Relaxed surfaces of Nb2NiSi2 (P4/mbm)

Miller indices refer to the conventional cell with roughly a = 6.2 Å, c = 3.6 Å. A slab's termination, or an adsorbate's site, needn't be the most stable one. Unless it was free, the lattice is the bulk crystal's, which may come from another functional.

A (201) slab (20 Nb, 10 Ni and 20 Si atoms), relaxed in r2SCAN:
50
Lattice="6.1855 0 0 0 9.7102 0 0 0 25.589" pbc="T T F"
Si 4.023 3.541 7.297
Si 5.255 8.396 7.297
Nb 4.013 0.852 7.862
Nb 5.265 5.707 7.862
Si 2.094 2.598 8.154
Ni 6.056 2.987 8.243
Si 0.999 7.453 8.154
Ni 3.222 7.842 8.243
Nb 1.16 0.268 8.48
Nb 1.933 5.123 8.48
Si 5.366 1.398 9.821
Si 3.913 6.253 9.821
Nb 4.065 3.57 10.056
Nb 5.214 8.425 10.056
Ni 3.129 0.856 10.482
Ni 6.149 5.711 10.482
Nb 1.14 2.956 10.676
Nb 1.953 7.811 10.676
Si 0.875 0.366 11.062
Si 2.218 5.221 11.062
Si 5.347 4.294 12.148
Si 3.932 9.149 12.148
Nb 5.146 1.658 12.419
Nb 4.132 6.513 12.419
Ni 3.093 3.8 12.794
Ni 0 8.655 12.794
Nb 2.053 1.087 13.17
Nb 1.039 5.942 13.17
Si 0.839 3.305 13.441
Si 2.254 8.16 13.441
Si 3.967 2.378 14.527
Si 5.311 7.233 14.527
Nb 5.045 4.643 14.913
Nb 4.233 9.498 14.913
Ni 0.036 1.889 15.107
Ni 3.056 6.744 15.107
Nb 2.121 4.029 15.533
Nb 0.972 8.884 15.533
Si 2.273 1.347 15.768
Si 0.82 6.202 15.768
Nb 4.253 2.476 17.109
Nb 5.026 7.332 17.109
Ni 0.129 4.613 17.346
Ni 2.963 9.468 17.346
Si 5.186 0.146 17.435
Si 4.092 5.001 17.435
Nb 0.921 1.892 17.726
Nb 2.172 6.747 17.726
Si 2.162 4.059 18.292
Si 0.93 8.914 18.292

A (211) slab (40 Nb, 20 Ni and 40 Si atoms), relaxed in r2SCAN:
100
Lattice="9.5146 0 0 4.4163 13.5306 0 0 0 25.9027" pbc="T T F"
Si 10.105 4.106 8.027
Ni 9.609 0.452 8.053
Si 3.481 2.608 8.075
Si 10.439 9.389 8.094
Si 7.576 10.914 8.091
Si 8.001 5.104 8.302
Si 5.455 11.886 8.318
Nb 5.636 4.072 8.445
Nb 12.624 10.813 8.42
Si 7.371 0.002 8.472
Si 4.792 6.764 8.523
Nb 2.871 0.148 8.587
Nb 9.792 6.92 8.578
Ni 5.48 1.325 8.713
Nb 8.085 2.519 8.721
Ni 2.911 8.102 8.703
Nb 5.534 9.268 8.699
Nb 2.758 5.012 8.978
Nb 9.783 11.821 8.983
Ni 1.485 2.474 9.561
Ni 8.497 9.359 9.665
Nb 7.06 6.735 10.072
Nb 4.559 13.438 10.385
Si 4.577 0.181 10.518
Si 4.917 5.327 10.505
Si 11.51 6.95 10.496
Si 11.915 12.077 10.507
Nb 4.191 2.855 10.622
Nb 9.676 4.917 10.602
Nb 11.174 9.619 10.624
Nb 7.115 11.743 10.657
Ni 6.952 3.941 10.844
Ni 4.432 10.673 10.828
Si 6.513 9.307 10.931
Si 9.027 2.53 10.984
Si 9.312 7.642 11.028
Si 2.401 0.873 11.065
Nb 6.895 1.027 11.137
Nb 4.338 7.796 11.139
Ni 2.911 5.251 11.812
Ni 9.896 12.001 11.831
Nb 1.6 2.781 12.537
Nb 8.563 9.541 12.605
Si 6.02 2.823 12.66
Si 6.473 7.835 12.739
Si 3.468 9.589 12.66
Si 9.027 1.078 12.822
Nb 5.662 5.455 12.883
Ni 8.412 6.552 12.886
Nb 12.659 12.202 12.904
Nb 4.248 0.905 13.02
Nb 11.182 7.688 12.999
Ni 5.914 13.339 13.017
Si 10.397 5.282 13.08
Si 3.89 3.537 13.243
Si 10.858 10.301 13.243
Si 7.853 12.056 13.164
Nb 5.763 10.349 13.298
Nb 8.309 3.579 13.366
Ni 6.999 1.109 14.091
Ni 4.43 7.889 14.072
Nb 3.014 5.333 14.766
Si 7.508 5.487 14.838
Nb 9.988 12.095 14.764
Si 10.397 3.83 14.919
Si 5.014 12.249 14.874
Si 7.813 10.584 14.971
Ni 2.958 2.419 15.058
Ni 9.894 9.217 15.075
Nb 7.211 8.148 15.246
Nb 9.748 1.443 15.3
Nb 5.719 3.505 15.28
Nb 12.666 10.272 15.278
Si 4.993 1.033 15.398
Si 5.333 6.179 15.384
Si 11.926 7.814 15.396
Si 12.331 12.941 15.407
Nb 9.767 6.452 15.517
Nb 7.266 13.155 15.831
Ni 5.829 10.532 16.238
Ni 8.425 3.886 16.341
Nb 7.151 1.348 16.924
Nb 4.543 8.07 16.92
Nb 1.825 3.841 17.182
Ni 4.43 5.035 17.19
Nb 8.792 10.623 17.204
Ni 11.415 11.789 17.199
Nb 7.038 6.212 17.315
Nb 4.534 12.97 17.325
Si 2.539 6.358 17.431
Si 9.535 13.127 17.38
Nb 4.273 2.288 17.458
Nb 11.217 9.077 17.483
Si 1.909 1.256 17.6
Si 8.871 8.005 17.584
Si 6.429 3.752 17.828
Ni 9.815 5.908 17.85
Si 6.75 8.976 17.812
Si 3.887 10.502 17.809
Si 9.319 2.254 17.876

A (100) slab (24 Nb, 12 Ni and 24 Si atoms), relaxed in r2SCAN:
60
Lattice="3.7425 0 0 0 12.3711 0 0 0 33.3366" pbc="T T F"
Ni 0 9.378 7.829
Si 0 11.647 8.068
Si 0 5.516 8.217
Nb 1.871 7.182 8.526
Nb 1.871 0.905 8.671
Nb 1.871 10.417 9.382
Si 0 2.376 9.507
Nb 1.871 4.328 9.506
Si 0 8.381 9.748
Ni 0 12.364 10.53
Ni 0 6.202 10.556
Si 0 3.885 11.315
Si 0 10.135 11.283
Nb 1.871 1.987 11.463
Nb 1.871 8.212 11.553
Nb 1.871 5.127 12.498
Nb 1.871 11.297 12.518
Si 0 0.837 12.728
Si 0 7.022 12.775
Ni 0 3.09 13.558
Ni 0 9.285 13.575
Si 0 5.351 14.405
Si 0 11.556 14.396
Nb 1.871 1.086 14.629
Nb 1.871 7.248 14.665
Nb 1.871 4.148 15.592
Nb 1.871 10.348 15.589
Si 0 2.261 15.838
Si 0 8.462 15.842
Ni 0 0 16.668
Ni 0 6.186 16.668
Si 0 3.909 17.495
Si 0 10.11 17.499
Nb 1.871 2.023 17.748
Nb 1.871 8.223 17.745
Nb 1.871 5.123 18.671
Nb 1.871 11.285 18.708
Si 0 0.815 18.94
Si 0 7.02 18.931
Ni 0 3.086 19.762
Ni 0 9.281 19.779
Si 0 5.349 20.562
Si 0 11.534 20.609
Nb 1.871 1.074 20.819
Nb 1.871 7.244 20.839
Nb 1.871 4.16 21.783
Nb 1.871 10.384 21.874
Si 0 8.486 22.022
Si 0 2.236 22.053
Ni 0 0.007 22.807
Ni 0 6.169 22.781
Si 0 3.99 23.589
Nb 1.871 8.043 23.831
Si 0 9.995 23.83
Nb 1.871 1.954 23.954
Nb 1.871 11.466 24.666
Nb 1.871 5.189 24.81
Si 0 6.855 25.12
Si 0 0.724 25.269
Ni 0 2.993 25.508

A (111) slab (32 Nb, 16 Ni and 32 Si atoms), relaxed in r2SCAN:
80
Lattice="8.7477 0 0 0 11.5129 0 0 0 26.1545" pbc="T T F"
Si 5.393 6.312 7.466
Si 7.729 6.312 7.466
Si 2.187 5.617 7.962
Nb 6.561 8.711 8.023
Si 6.561 11.333 7.968
Nb 2.187 3.068 8.096
Nb 4.996 1.707 8.942
Nb 8.126 1.707 8.942
Ni 0 4.822 8.917
Ni 4.374 4.822 8.917
Nb 0.657 7.578 8.911
Nb 3.717 7.578 8.911
Si 2.187 9.83 9.031
Ni 4.447 10.556 8.961
Ni 8.674 10.556 8.961
Si 6.561 3.982 9.081
Nb 2.187 0.824 9.67
Nb 6.561 6.515 9.887
Si 1.004 3.155 10.314
Si 3.37 3.155 10.314
Si 5.395 8.902 10.292
Si 7.726 8.902 10.292
Nb 2.187 5.551 10.597
Nb 6.561 11.326 10.634
Si 6.561 2.353 10.947
Si 2.187 8.12 10.956
Nb 5.086 4.423 11.635
Nb 8.035 4.423 11.635
Nb 0.69 10.196 11.586
Nb 3.683 10.196 11.586
Ni 0.008 1.527 11.685
Ni 4.365 1.527 11.685
Ni 0.009 7.291 11.69
Ni 4.365 7.291 11.69
Si 2.187 0.808 12.256
Si 6.561 6.509 12.401
Nb 2.187 3.311 12.699
Nb 6.561 9.018 12.672
Si 1.008 5.649 13.068
Si 3.365 5.649 13.068
Si 5.382 11.384 13.086
Si 7.739 11.384 13.086
Nb 6.561 2.208 13.455
Nb 2.187 8.014 13.482
Si 2.187 10.523 13.754
Si 6.561 4.711 13.898
Nb 0.712 1.096 14.519
Nb 3.662 1.096 14.519
Ni 4.382 3.992 14.47
Ni 8.739 3.992 14.47
Ni 4.382 9.742 14.465
Ni 8.739 9.742 14.465
Nb 5.064 6.836 14.569
Nb 8.057 6.836 14.569
Si 2.187 3.166 15.207
Si 6.561 8.912 15.199
Nb 2.187 5.706 15.52
Nb 6.561 11.481 15.558
Si 5.378 2.364 15.841
Si 7.744 2.364 15.841
Si 1.022 8.131 15.862
Si 3.352 8.131 15.862
Nb 2.187 10.517 16.268
Nb 6.561 4.695 16.484
Si 2.187 1.538 17.073
Si 6.561 7.202 17.123
Ni 0 0.697 17.238
Ni 4.374 0.697 17.238
Nb 0.622 3.812 17.212
Nb 3.752 3.812 17.212
Ni 0.073 6.477 17.193
Ni 4.301 6.477 17.193
Nb 5.031 9.454 17.244
Nb 8.091 9.454 17.244
Nb 6.561 2.451 18.059
Nb 2.187 8.321 18.132
Si 2.187 5.699 18.186
Si 6.561 11.415 18.193
Si 1.019 10.721 18.688
Si 3.355 10.721 18.688

A (221) slab (24 Nb, 12 Ni and 24 Si atoms), relaxed in r2SCAN:
60
Lattice="8.7477 0 0 4.3738 8.6693 0 0 0 26.1091" pbc="T T F"
Si 10.997 6.952 7.381
Nb 8.138 0.289 7.906
Si 1.159 2.155 7.995
Nb 10.991 4.521 8.167
Si 3.521 1.965 8.263
Ni 8.864 6.313 8.598
Ni 4.331 6.435 8.574
Nb 6.511 8.459 8.797
Si 6.6 5.842 8.864
Si 6.324 1.609 9.046
Nb 8.117 3.541 9.305
Nb 4.968 3.743 9.394
Nb 10.929 7.774 9.857
Ni 4.383 1.02 10.304
Si 9.744 5.273 10.333
Ni 8.762 0.997 10.35
Si 3.314 5.36 10.358
Nb 2.188 2.873 10.491
Si 6.614 4.794 11.126
Nb 5.082 6.974 11.133
Si 2.191 0.478 11.153
Nb 8.082 6.976 11.206
Nb 6.56 2.283 11.64
Ni 8.743 4.204 12.098
Ni 4.383 4.259 12.124
Si 9.777 8.62 12.144
Si 12.101 8.593 12.127
Nb 10.883 6.264 12.539
Si 2.188 3.755 12.92
Nb 3.691 1.556 13.028
Nb 9.431 1.518 13.081
Si 6.559 7.988 13.19
Nb 6.612 5.479 13.571
Si 7.718 3.124 13.965
Si 5.394 3.15 13.983
Ni 4.365 7.484 13.985
Ni 8.752 7.539 14.011
Nb 6.561 0.791 14.469
Nb 9.413 4.767 14.903
Si 2.183 2.595 14.956
Nb 3.665 4.769 14.976
Si 10.881 6.949 14.983
Nb 2.185 0.201 15.618
Ni 4.359 2.077 15.759
Ni 8.739 2.054 15.805
Si 5.433 6.383 15.751
Si 7.752 6.47 15.776
Nb 6.566 3.969 16.252
Nb 12.528 8 16.715
Nb 9.378 8.203 16.804
Si 6.798 1.465 17.063
Si 10.896 5.901 17.245
Nb 2.236 3.284 17.312
Ni 4.417 5.308 17.535
Ni 8.631 5.431 17.511
Si 0.853 1.109 17.847
Nb 6.504 7.222 17.942
Si 3.215 0.919 18.114
Nb 4.984 2.785 18.203
Si 6.498 4.791 18.728

A (301) slab (24 Nb, 12 Ni and 24 Si atoms), relaxed in r2SCAN with the first 25 atoms held:
60
Lattice="6.1855 0 0 0 12.8187 0 0 0 25.5811" pbc="T T F"
Si 2.267 9.436 10.822
Nb 5.115 2.908 11.036
Ni 3.093 5.064 11.002
Nb 1.07 7.219 10.967
Si 3.918 0.692 11.182
Si 0.826 4.665 11.725
Ni 0 0.293 11.905
Nb 2.023 2.449 11.87
Nb 4.163 10.957 11.939
Si 5.36 8.74 12.085
Si 2.267 12.714 12.628
Nb 5.115 6.186 12.842
Ni 3.093 8.342 12.808
Nb 1.07 10.497 12.773
Si 3.918 3.97 12.988
Si 0.826 7.943 13.531
Nb 4.163 1.416 13.745
Ni 0 3.571 13.711
Nb 2.023 5.727 13.676
Si 5.36 12.018 13.891
Si 2.267 3.173 14.434
Nb 1.07 0.956 14.579
Nb 5.115 9.464 14.648
Ni 3.093 11.62 14.614
Si 3.918 7.248 14.794
Si 4.004 6.863 7.469
Nb 5.312 9.021 7.759
Ni 2.975 11.29 7.829
Si 0.719 11.025 7.92
Nb 1.949 8.742 8.345
Si 5.25 2.154 8.351
Ni 6.105 6.588 8.48
Nb 4.008 4.379 8.554
Si 2.141 6.201 8.713
Ni 3.143 1.82 9.346
Nb 1.107 3.936 9.253
Nb 5.221 12.46 9.275
Si 3.97 10.229 9.44
Si 0.894 1.432 9.665
Nb 4.133 7.667 10.119
Nb 1.948 11.963 10.066
Ni 0.012 9.86 10.165
Si 5.356 5.458 10.31
Si 0.843 11.219 15.299
Ni 0.014 6.842 15.433
Nb 4.243 4.736 15.543
Nb 2.038 8.98 15.513
Si 5.287 2.452 15.941
Ni 3.047 2.026 16.247
Nb 0.968 4.228 16.306
Si 2.33 6.377 16.333
Nb 5.098 12.777 16.354
Si 4.044 10.532 16.865
Ni 0.087 10.132 17.14
Nb 2.174 12.341 17.051
Nb 4.287 8.025 17.227
Si 0.935 1.735 17.257
Si 5.511 5.756 17.55
Nb 0.895 7.726 17.841
Si 2.212 9.864 18.147

A (310) slab (24 Nb, 12 Ni and 24 Si atoms), relaxed in r2SCAN:
60
Lattice="3.7425 0 0 0 19.5604 0 0 0 25.472" pbc="T T F"
Si 0 17.496 7.428
Si 0 1.615 7.694
Nb 1.871 11.859 7.662
Si 0 6.333 7.825
Nb 1.871 8.143 7.836
Si 0 9.962 7.788
Ni 0 13.643 8.135
Ni 0 3.931 8.184
Nb 1.871 15.965 8.206
Nb 1.871 19.101 8.155
Nb 1.871 5.581 9.431
Si 0 11.702 9.426
Nb 1.871 2.326 9.507
Si 0 15.215 9.734
Si 0 0.461 9.779
Ni 0 17.605 9.82
Ni 0 7.756 9.901
Nb 1.871 9.952 9.995
Nb 1.871 13.259 10.187
Si 0 3.816 10.39
Si 0 5.945 11.315
Nb 1.871 19.244 11.324
Nb 1.871 16.061 11.397
Si 0 9.303 11.651
Ni 0 11.697 11.748
Ni 0 1.913 11.776
Si 0 14.195 11.829
Nb 1.871 7.434 12.123
Nb 1.871 4.228 12.171
Si 0 17.545 12.224
Si 0 0.059 13.248
Nb 1.871 10.17 13.349
Nb 1.871 13.376 13.301
Si 0 3.409 13.643
Ni 0 5.907 13.724
Ni 0 15.691 13.696
Si 0 8.301 13.821
Nb 1.871 1.543 14.075
Nb 1.871 17.92 14.148
Si 0 11.66 14.157
Si 0 13.789 15.082
Nb 1.871 4.345 15.285
Nb 1.871 7.652 15.477
Ni 0 9.848 15.571
Ni 0 -0.001 15.652
Si 0 2.39 15.738
Si 0 17.143 15.693
Si 0 5.903 16.046
Nb 1.871 12.023 16.041
Nb 1.871 15.278 15.965
Nb 1.871 1.639 17.266
Ni 0 3.961 17.337
Ni 0 13.673 17.288
Nb 1.871 18.064 17.317
Nb 1.871 9.461 17.636
Si 0 11.271 17.647
Si 0 7.642 17.684
Nb 1.871 5.745 17.81
Si 0 15.989 17.778
Si 0 0.108 18.044
